Relaxed structures from a DFT study of SiF3CH3 adsorbed on Ni-terminated δ-Ni2Si(100) (axes b < a < c)

They can include metastable forms and reference structures, such as a clean host or a free molecule. Learned potentials proposed many of the starting structures, and made any amorphous part.

A slab (CF3H3Ni48Si25), relaxed in rev-vdW-DF2 with the first 32 atoms held:
80
Lattice="10.2355 0 0 -0.551 10.2207 0 0 0 25" pbc="T T F"
Ni 0.311 1.679 6
Ni 7.85 4.234 6
Ni 5.154 6.789 6
Ni 2.457 9.344 6
Ni 4.737 0.949 6.646
Ni 2.041 3.504 6.646
Ni 9.58 6.059 6.646
Ni 6.883 8.614 6.646
Si 9.008 0.055 6.872
Si 6.311 2.61 6.872
Si 3.615 5.165 6.872
Si 0.918 7.72 6.872
Si 2.542 1.332 7.232
Si -0.155 3.887 7.232
Si 7.384 6.443 7.232
Si 4.687 8.998 7.232
Ni 8.507 2.226 7.459
Ni 5.81 4.782 7.459
Ni 3.114 7.337 7.459
Ni 0.417 9.892 7.459
Ni 6.777 0.401 8.104
Ni 4.081 2.956 8.104
Ni 1.384 5.511 8.104
Ni 8.923 8.067 8.104
Ni 0.762 2.154 8.508
Ni 8.3 4.709 8.508
Ni 5.604 7.264 8.508
Ni 2.907 9.819 8.508
Ni 9.268 0.329 9.154
Ni 6.571 2.884 9.154
Ni 3.874 5.439 9.154
Ni 1.178 7.994 9.154
Si 4.997 1.223 9.327
Si 2.298 3.781 9.342
Si 9.84 6.334 9.348
Si 7.146 8.886 9.341
Si 8.732 2.462 9.787
Si 6.034 5.019 9.787
Si 3.339 7.573 9.79
Si 0.641 10.13 9.79
Ni 2.775 1.581 9.911
Ni 0.078 4.134 9.927
Ni 7.618 6.688 9.927
Ni 4.923 9.244 9.911
Ni 1.801 5.952 10.539
Ni 9.341 8.507 10.539
Ni 7.193 0.834 10.559
Ni 4.49 3.395 10.559
Ni 0.352 1.721 11.043
Ni 7.889 4.275 11.042
Ni 5.194 6.832 11.043
Ni 2.489 9.378 11.046
Ni 4.707 0.916 11.553
Ni 2.022 3.484 11.574
Ni 9.559 6.037 11.578
Ni 6.864 8.594 11.574
Si 2.519 1.317 12.228
Ni 8.485 2.199 12.211
Si 6.245 2.54 12.19
Ni 5.784 4.758 12.211
Ni 3.087 7.301 12.217
Si 4.673 8.974 12.227
Ni 0.383 9.863 12.217
Si -0.169 3.871 12.257
Si 3.545 5.086 12.293
Si 7.369 6.428 12.257
Si 0.85 7.648 12.29
Si 8.382 10.201 12.293
Ni 6.727 0.368 12.922
Ni 4.051 2.903 12.923
Ni 1.345 5.471 12.905
Ni 8.885 8.025 12.905
H 2.803 9.701 14.659
F 6.208 0.624 15.311
F 4.337 2.388 15.315
C 2.989 9.887 15.727
Si 4.783 0.986 15.96
H 3.337 8.95 16.186
H 2.037 10.174 16.198
F 5.073 1.289 17.491

A slab (CF3H3Ni48Si25), relaxed in rev-vdW-DF2 with the first 32 atoms held:
80
Lattice="10.2355 0 0 -0.551 10.2207 0 0 0 25" pbc="T T F"
Ni 0.311 1.679 6
Ni 7.85 4.234 6
Ni 5.154 6.789 6
Ni 2.457 9.344 6
Ni 4.737 0.949 6.646
Ni 2.041 3.504 6.646
Ni 9.58 6.059 6.646
Ni 6.883 8.614 6.646
Si 9.008 0.055 6.872
Si 6.311 2.61 6.872
Si 3.615 5.165 6.872
Si 0.918 7.72 6.872
Si 2.542 1.332 7.232
Si -0.155 3.887 7.232
Si 7.384 6.443 7.232
Si 4.687 8.998 7.232
Ni 8.507 2.226 7.459
Ni 5.81 4.782 7.459
Ni 3.114 7.337 7.459
Ni 0.417 9.892 7.459
Ni 6.777 0.401 8.104
Ni 4.081 2.956 8.104
Ni 1.384 5.511 8.104
Ni 8.923 8.067 8.104
Ni 0.762 2.154 8.508
Ni 8.3 4.709 8.508
Ni 5.604 7.264 8.508
Ni 2.907 9.819 8.508
Ni 9.268 0.329 9.154
Ni 6.571 2.884 9.154
Ni 3.874 5.439 9.154
Ni 1.178 7.994 9.154
Si 5 1.221 9.341
Si 2.299 3.778 9.328
Si 9.837 6.335 9.346
Si 7.143 8.888 9.347
Si 8.731 2.464 9.789
Si 6.036 5.017 9.787
Si 3.339 7.578 9.785
Si 0.642 10.129 9.79
Ni 2.776 1.578 9.914
Ni 0.077 4.135 9.919
Ni 7.617 6.689 9.929
Ni 4.922 9.244 9.928
Ni 7.196 0.841 10.539
Ni 1.797 5.955 10.543
Ni 9.34 8.508 10.539
Ni 4.497 3.387 10.563
Ni 0.344 1.714 11.047
Ni 7.893 4.275 11.043
Ni 5.191 6.83 11.042
Ni 2.495 9.388 11.044
Ni 4.713 0.928 11.573
Ni 2.013 3.473 11.554
Ni 9.559 6.036 11.579
Ni 6.861 8.592 11.577
Si 2.524 1.315 12.235
Ni 8.475 2.198 12.217
Si -0.172 3.866 12.245
Ni 5.792 4.755 12.209
Si 3.553 5.097 12.181
Ni 3.085 7.313 12.211
Ni 0.389 9.86 12.218
Si 6.237 2.536 12.273
Si 7.369 6.428 12.259
Si 0.846 7.645 12.288
Si 4.67 8.982 12.257
Si 8.388 10.203 12.284
Ni 6.737 0.361 12.901
Ni 4.034 2.928 12.929
Ni 1.359 5.463 12.9
Ni 8.883 8.027 12.905
H 1.913 5.649 14.892
F 3.817 3.065 15.258
H 1.078 4.279 15.724
C 1.846 5.057 15.836
F 4.675 5.361 16.009
Si 3.488 4.327 16.206
H 1.534 5.753 16.628
F 3.575 3.767 17.69

A slab (CF3H3Ni48Si25), relaxed in rev-vdW-DF2 with the first 32 atoms held:
80
Lattice="10.2355 0 0 -0.551 10.2207 0 0 0 25" pbc="T T F"
Ni 0.311 1.679 6
Ni 7.85 4.234 6
Ni 5.154 6.789 6
Ni 2.457 9.344 6
Ni 4.737 0.949 6.646
Ni 2.041 3.504 6.646
Ni 9.58 6.059 6.646
Ni 6.883 8.614 6.646
Si 9.008 0.055 6.872
Si 6.311 2.61 6.872
Si 3.615 5.165 6.872
Si 0.918 7.72 6.872
Si 2.542 1.332 7.232
Si -0.155 3.887 7.232
Si 7.384 6.443 7.232
Si 4.687 8.998 7.232
Ni 8.507 2.226 7.459
Ni 5.81 4.782 7.459
Ni 3.114 7.337 7.459
Ni 0.417 9.892 7.459
Ni 6.777 0.401 8.104
Ni 4.081 2.956 8.104
Ni 1.384 5.511 8.104
Ni 8.923 8.067 8.104
Ni 0.762 2.154 8.508
Ni 8.3 4.709 8.508
Ni 5.604 7.264 8.508
Ni 2.907 9.819 8.508
Ni 9.268 0.329 9.154
Ni 6.571 2.884 9.154
Ni 3.874 5.439 9.154
Ni 1.178 7.994 9.154
Si 4.998 1.223 9.35
Si 2.303 3.775 9.346
Si 9.837 6.331 9.32
Si 7.14 8.891 9.346
Si 8.732 2.463 9.79
Si 6.034 5.019 9.79
Si 3.343 7.573 9.783
Si 0.641 10.134 9.783
Ni 2.776 1.579 9.931
Ni 0.08 4.133 9.915
Ni 7.616 6.69 9.915
Ni 4.921 9.245 9.931
Ni 7.195 0.842 10.54
Ni 4.499 3.397 10.54
Ni 1.804 5.941 10.554
Ni 9.329 8.509 10.554
Ni 0.352 1.728 11.042
Ni 7.882 4.267 11.049
Ni 5.201 6.832 11.042
Ni 2.496 9.386 11.039
Ni 9.548 6.026 11.544
Ni 4.716 0.926 11.58
Ni 2.018 3.487 11.581
Ni 6.868 8.59 11.581
Si 0.858 7.657 12.136
Ni 8.482 2.191 12.218
Si -0.174 3.873 12.241
Ni 5.777 4.755 12.218
Si 7.371 6.423 12.242
Ni 3.098 7.308 12.201
Ni 0.389 9.875 12.201
Si 2.526 1.32 12.261
Si 6.245 2.539 12.283
Si 3.539 5.091 12.294
Si 4.676 8.981 12.261
Si 8.387 10.195 12.295
Ni 6.739 0.362 12.905
Ni 4.044 2.916 12.905
Ni 1.332 5.494 12.919
Ni 8.909 8.014 12.919
H 1.974 8.811 14.827
F 0.96 5.889 15.32
F 9.337 7.666 15.324
C 1.759 8.583 15.881
Si 0.498 7.265 16.01
H 2.692 8.265 16.367
H 1.402 9.5 16.372
F 0.149 6.896 17.515

A slab (CF3H3Ni48Si25), relaxed in rev-vdW-DF2 with the first 32 atoms held:
80
Lattice="10.2355 0 0 -0.551 10.2207 0 0 0 25" pbc="T T F"
Ni 0.311 1.679 6
Ni 7.85 4.234 6
Ni 5.154 6.789 6
Ni 2.457 9.344 6
Ni 4.737 0.949 6.646
Ni 2.041 3.504 6.646
Ni 9.58 6.059 6.646
Ni 6.883 8.614 6.646
Si 9.008 0.055 6.872
Si 6.311 2.61 6.872
Si 3.615 5.165 6.872
Si 0.918 7.72 6.872
Si 2.542 1.332 7.232
Si -0.155 3.887 7.232
Si 7.384 6.443 7.232
Si 4.687 8.998 7.232
Ni 8.507 2.226 7.459
Ni 5.81 4.782 7.459
Ni 3.114 7.337 7.459
Ni 0.417 9.892 7.459
Ni 6.777 0.401 8.104
Ni 4.081 2.956 8.104
Ni 1.384 5.511 8.104
Ni 8.923 8.067 8.104
Ni 0.762 2.154 8.508
Ni 8.3 4.709 8.508
Ni 5.604 7.264 8.508
Ni 2.907 9.819 8.508
Ni 9.268 0.329 9.154
Ni 6.571 2.884 9.154
Ni 3.874 5.439 9.154
Ni 1.178 7.994 9.154
Si 4.994 1.226 9.346
Si 2.301 3.779 9.35
Si 9.842 6.33 9.345
Si 7.141 8.886 9.32
Si 8.731 2.469 9.783
Si 6.035 5.018 9.79
Si 3.337 7.574 9.79
Si 0.647 10.129 9.783
Ni 2.776 1.58 9.931
Ni 0.08 4.134 9.931
Ni 7.619 6.688 9.915
Ni 4.92 9.245 9.915
Ni 4.498 3.397 10.54
Ni 1.802 5.952 10.54
Ni 7.184 0.844 10.553
Ni 9.343 8.496 10.554
Ni 0.35 1.72 11.039
Ni 7.89 4.284 11.042
Ni 5.185 6.822 11.049
Ni 2.505 9.387 11.042
Ni 6.852 8.581 11.544
Ni 4.722 0.925 11.581
Ni 2.019 3.482 11.581
Ni 9.556 6.043 11.581
Si 8.397 10.212 12.136
Ni 8.479 2.209 12.201
Ni 5.785 4.747 12.218
Si 7.365 6.428 12.241
Ni 3.08 7.31 12.218
Si 4.675 8.978 12.242
Ni 0.401 9.864 12.201
Si 2.531 1.316 12.262
Si 6.241 2.53 12.295
Si -0.171 3.875 12.261
Si 3.548 5.095 12.283
Si 0.842 7.646 12.294
Ni 6.763 0.348 12.918
Ni 4.042 2.917 12.905
Ni 1.347 5.471 12.905
Ni 8.871 8.049 12.919
H 10.062 1.147 14.824
F 8.507 8.443 15.317
F 6.644 10.213 15.327
C 9.851 0.918 15.879
Si 8.043 9.816 16.009
H 0.551 0.602 16.363
H 9.492 1.833 16.371
F 7.699 9.445 17.515

A slab (CF3H3Ni48Si25), relaxed in rev-vdW-DF2 with the first 32 atoms held:
80
Lattice="10.2355 0 0 -0.551 10.2207 0 0 0 25" pbc="T T F"
Ni 0.311 1.679 6
Ni 7.85 4.234 6
Ni 5.154 6.789 6
Ni 2.457 9.344 6
Ni 4.737 0.949 6.646
Ni 2.041 3.504 6.646
Ni 9.58 6.059 6.646
Ni 6.883 8.614 6.646
Si 9.008 0.055 6.872
Si 6.311 2.61 6.872
Si 3.615 5.165 6.872
Si 0.918 7.72 6.872
Si 2.542 1.332 7.232
Si -0.155 3.887 7.232
Si 7.384 6.443 7.232
Si 4.687 8.998 7.232
Ni 8.507 2.226 7.459
Ni 5.81 4.782 7.459
Ni 3.114 7.337 7.459
Ni 0.417 9.892 7.459
Ni 6.777 0.401 8.104
Ni 4.081 2.956 8.104
Ni 1.384 5.511 8.104
Ni 8.923 8.067 8.104
Ni 0.762 2.154 8.508
Ni 8.3 4.709 8.508
Ni 5.604 7.264 8.508
Ni 2.907 9.819 8.508
Ni 9.268 0.329 9.154
Ni 6.571 2.884 9.154
Ni 3.874 5.439 9.154
Ni 1.178 7.994 9.154
Si 4.995 1.221 9.32
Si 2.297 3.781 9.346
Si 9.84 6.334 9.35
Si 7.146 8.886 9.345
Si 8.737 2.463 9.783
Si 6.034 5.024 9.783
Si 3.338 7.573 9.79
Si 0.641 10.129 9.79
Ni 2.774 1.58 9.915
Ni 0.079 4.135 9.931
Ni 7.619 6.689 9.931
Ni 4.922 9.243 9.915
Ni 1.802 5.953 10.54
Ni 9.341 8.507 10.54
Ni 7.197 0.831 10.554
Ni 4.487 3.399 10.554
Ni 0.359 1.722 11.042
Ni 7.889 4.275 11.039
Ni 5.194 6.839 11.042
Ni 2.489 9.378 11.048
Ni 4.706 0.916 11.545
Ni 2.026 3.48 11.581
Ni 9.558 6.037 11.58
Ni 6.86 8.598 11.581
Si 6.252 2.547 12.136
Si 2.529 1.313 12.242
Ni 8.491 2.198 12.201
Ni 5.783 4.765 12.202
Ni 3.089 7.302 12.217
Si 4.669 8.984 12.241
Ni 0.384 9.865 12.218
Si -0.166 3.871 12.261
Si 3.545 5.085 12.294
Si 7.368 6.431 12.261
Si 0.851 7.65 12.282
Si 8.381 10.201 12.294
Ni 6.726 0.384 12.919
Ni 4.067 2.903 12.919
Ni 1.345 5.473 12.905
Ni 8.886 8.026 12.905
H 7.362 3.718 14.825
F 6.357 0.786 15.319
F 4.499 2.562 15.325
C 7.156 3.481 15.879
Si 5.896 2.162 16.009
H 8.094 3.159 16.354
H 6.803 4.394 16.38
F 5.55 1.794 17.515
